Relaxed crystal structures

Mg2Rh5GaB2 (P4/mbm), relaxed in r2SCAN:
{"group": "P4/mbm", "cell": {"a": 9.333, "c": 2.91}, "sites": [["Mg", "4g", 0.1758, 0.6758, 0], ["Rh", "2c", 0, 0.5, 0.5], ["Rh", "8j", 0.0711, 0.2152, 0.5], ["Ga", "2a", 0, 0, 0], ["B", "4g", 0.3737, 0.8737, 0]]}

MgPd6PbB (F-43m), relaxed in r2SCAN:
{"group": "F-43m", "cell": {"a": 8.19}, "sites": [["Mg", "4c", 0.25, 0.25, 0.25], ["Pb", "4d", 0.75, 0.75, 0.75], ["Pd", "24f", 0.2546, 0, 0], ["B", "4a", 0, 0, 0]]}

MgPd6BBi (F-43m), relaxed in r2SCAN:
{"group": "F-43m", "cell": {"a": 8.229}, "sites": [["Mg", "4c", 0.25, 0.25, 0.25], ["Bi", "4d", 0.75, 0.75, 0.75], ["Pd", "24f", 0.2541, 0, 0], ["B", "4a", 0, 0, 0]]}

MgPd6BBi (P4/nmm), relaxed in r2SCAN:
{"group": "P4/nmm", "origin": 2, "cell": {"a": 5.819, "c": 8.239}, "sites": [["Mg", "2a", 0.75, 0.25, 0], ["Bi", "2b", 0.75, 0.25, 0.5], ["B", "2c", 0.25, 0.25, 0.2354], ["Pd", "2c", 0.25, 0.25, 0.9897], ["Pd", "2c", 0.25, 0.25, 0.4979], ["Pd", "8j", 0.5039, 0.5039, 0.2401]]}

MgPd6BBi (P42/mmc), relaxed in r2SCAN:
{"group": "P4_2/mmc", "cell": {"a": 5.838, "c": 8.173}, "sites": [["Mg", "2e", 0, 0, 0.25], ["Bi", "2f", 0.5, 0.5, 0.25], ["B", "2c", 0, 0.5, 0], ["Pd", "4i", 0, 0.5, 0.2559], ["Pd", "8q", 0.2451, 0.2389, 0]]}

MgPd6GaB (F-43m), relaxed in r2SCAN:
{"group": "F-43m", "cell": {"a": 8.013}, "sites": [["Mg", "4c", 0.25, 0.25, 0.25], ["Ga", "4d", 0.75, 0.75, 0.75], ["Pd", "24f", 0.2559, 0, 0], ["B", "4a", 0, 0, 0]]}

MgPd6SnB (F-43m), relaxed in r2SCAN:
{"group": "F-43m", "cell": {"a": 8.122}, "sites": [["Mg", "4c", 0.25, 0.25, 0.25], ["Sn", "4d", 0.75, 0.75, 0.75], ["Pd", "24f", 0.255, 0, 0], ["B", "4a", 0, 0, 0]]}

MgPd6BSb (F-43m), relaxed in r2SCAN:
{"group": "F-43m", "cell": {"a": 8.147}, "sites": [["Mg", "4c", 0.25, 0.25, 0.25], ["Sb", "4d", 0.75, 0.75, 0.75], ["Pd", "24f", 0.2545, 0, 0], ["B", "4a", 0, 0, 0]]}

MgPd6SnB (P42/mmc), relaxed in r2SCAN:
{"group": "P4_2/mmc", "cell": {"a": 5.74, "c": 8.13}, "sites": [["Mg", "2e", 0, 0, 0.25], ["Sn", "2f", 0.5, 0.5, 0.25], ["B", "2c", 0, 0.5, 0], ["Pd", "4i", 0, 0.5, 0.2549], ["Pd", "8q", 0.254, 0.2441, 0]]}

MgPd6SnB (P4/nmm), relaxed in r2SCAN:
{"group": "P4/nmm", "origin": 2, "cell": {"a": 5.758, "c": 8.091}, "sites": [["Mg", "2a", 0.75, 0.25, 0], ["Sn", "2b", 0.75, 0.25, 0.5], ["B", "2c", 0.25, 0.25, 0.2358], ["Pd", "2c", 0.25, 0.25, 0.9874], ["Pd", "2c", 0.25, 0.25, 0.5005], ["Pd", "8j", 0.5043, 0.5043, 0.2506]]}
